Relaxed point defects in K4Ge3B4Si16 (P-43n)

Each is one defect in a periodic cell, named by the atoms that it adds and removes. Nearby atoms may have rearranged, and its site needn't be the most stable one. Unless it was free, the lattice is the bulk crystal's, which may come from another functional.

One Si vacancy (B16Ge12K16Si63), relaxed in r2SCAN:
107
Lattice="9.9406 9.9406 0 9.9406 0 9.9406 -19.8812 -19.8812 -19.8812" pbc="T T T"
B -17.654 -18.301 -17.932
Si -14.75 -16.127 -17.823
Si -8.643 -9.84 -16.941
Si -16.778 -16.882 -16.83
Si -12.023 -15.017 -16.171
Si -13.669 -17.805 -15.059
K -9.932 -12.393 -14.952
Ge -7.436 -9.94 -14.863
Si -6.182 -7.873 -14.738
Si -12.042 -14.745 -13.727
Si -12.987 -16.831 -12.995
Si -6.917 -12.956 -12.949
Si -8.709 -10.077 -12.819
Ge -9.951 -14.856 -12.555
K -4.926 -9.924 -12.396
Si -5.109 -6.19 -12.008
Si -7.994 -7.997 -11.869
B -11.802 -18.053 -11.821
B -8.134 -11.771 -11.752
Si -10.092 -16.994 -11.59
Si -9.821 -12.856 -11.182
Si -7.06 -11.19 -10.063
Si -2.831 -8.595 -10.034
K -2.458 -5.018 -10.014
K -7.604 -15.123 -9.863
Ge -4.963 -12.383 -9.924
K 0.042 -9.73 -9.878
Ge -4.958 -7.439 -9.922
K -0.007 -0.022 -9.935
Si -2.875 -11.094 -9.783
Si -7.034 -8.721 -9.798
Si -0.161 -3.015 -8.714
B -1.803 -11.683 -8.098
B -1.824 -1.863 -8.122
B 1.818 1.803 -8.11
Si 1.91 -2.01 -8
Si -5.108 -13.672 -7.883
Si -1.899 -7.792 -7.9
Si -4.865 -6.185 -7.85
Ge -0.134 -5.241 -7.498
K -4.994 -9.925 -7.436
Si -1.184 -9.969 -7.024
Si 1.222 0.094 -7.05
Si -3.023 -12.923 -6.929
B 3.111 -3.198 -6.802
B -3.214 -6.737 -6.728
Si 2.003 -4.912 -6.24
Si -2.117 -5.078 -6.136
Si -3.763 -7.861 -5.073
Si 3.706 -2.09 -5.119
Ge -2.489 -9.916 -4.972
K 4.94 -4.969 -4.99
K -0.011 -2.522 -4.999
Ge 2.464 -0.01 -4.971
Si -3.755 -11.993 -4.854
K 0.02 -7.463 -4.925
Si 3.719 2.067 -4.828
Si 2.048 -5.118 -3.739
Si -2.087 -4.821 -3.693
B 6.768 -3.129 -3.164
B 3.142 -6.792 -3.125
Si 3.002 -3.035 -3.035
Si 6.914 3.031 -3.002
Si -1.235 -9.81 -2.898
Si 1.223 -0.147 -2.89
Ge -0.008 -4.96 -2.457
K 4.971 -0.014 -2.484
Si 5.088 -3.733 -2.083
Si 4.843 3.763 -2.059
Si -1.954 -11.891 -1.957
Si 1.965 1.941 -1.973
B 1.814 -1.833 -1.826
B 8.12 1.82 -1.819
Si -0.133 -7.044 -1.223
Si 0.119 -2.87 -1.215
Si 2.893 -1.254 -0.146
Si 7.047 1.224 -0.132
K 2.479 -4.962 -0.005
Ge 4.967 -2.498 -0.004
Ge 4.996 2.5 -0.011
K 7.46 4.986 -0.004
Si 7.04 -1.253 0.127
Si 2.969 1.198 0.129
Si 10.075 2.896 1.235
Si 9.805 7.083 1.234
Si 1.951 -1.96 1.945
Si 8.002 1.935 1.945
Si 4.836 -3.731 2.076
K 5.012 -0.041 2.495
Ge 9.938 4.99 2.469
Si 8.708 -0.16 2.89
Si 6.903 -3.017 3.043
Si 12.947 3.016 3.03
B 6.81 3.153 3.135
B 3.153 -3.142 3.154
Si 12.015 5.108 3.728
K 9.934 2.49 4.862
Si 13.68 7.874 4.854
Ge 7.464 0.003 4.963
K 14.899 4.985 4.991
Si 6.198 -2.058 5.121
Si 12.029 4.858 6.18
B 13.1 3.165 6.799
B 16.723 6.816 6.823
Si 8.707 0.125 7.037
Si 15.034 6.227 7.896
Si 17.928 8.02 8.016
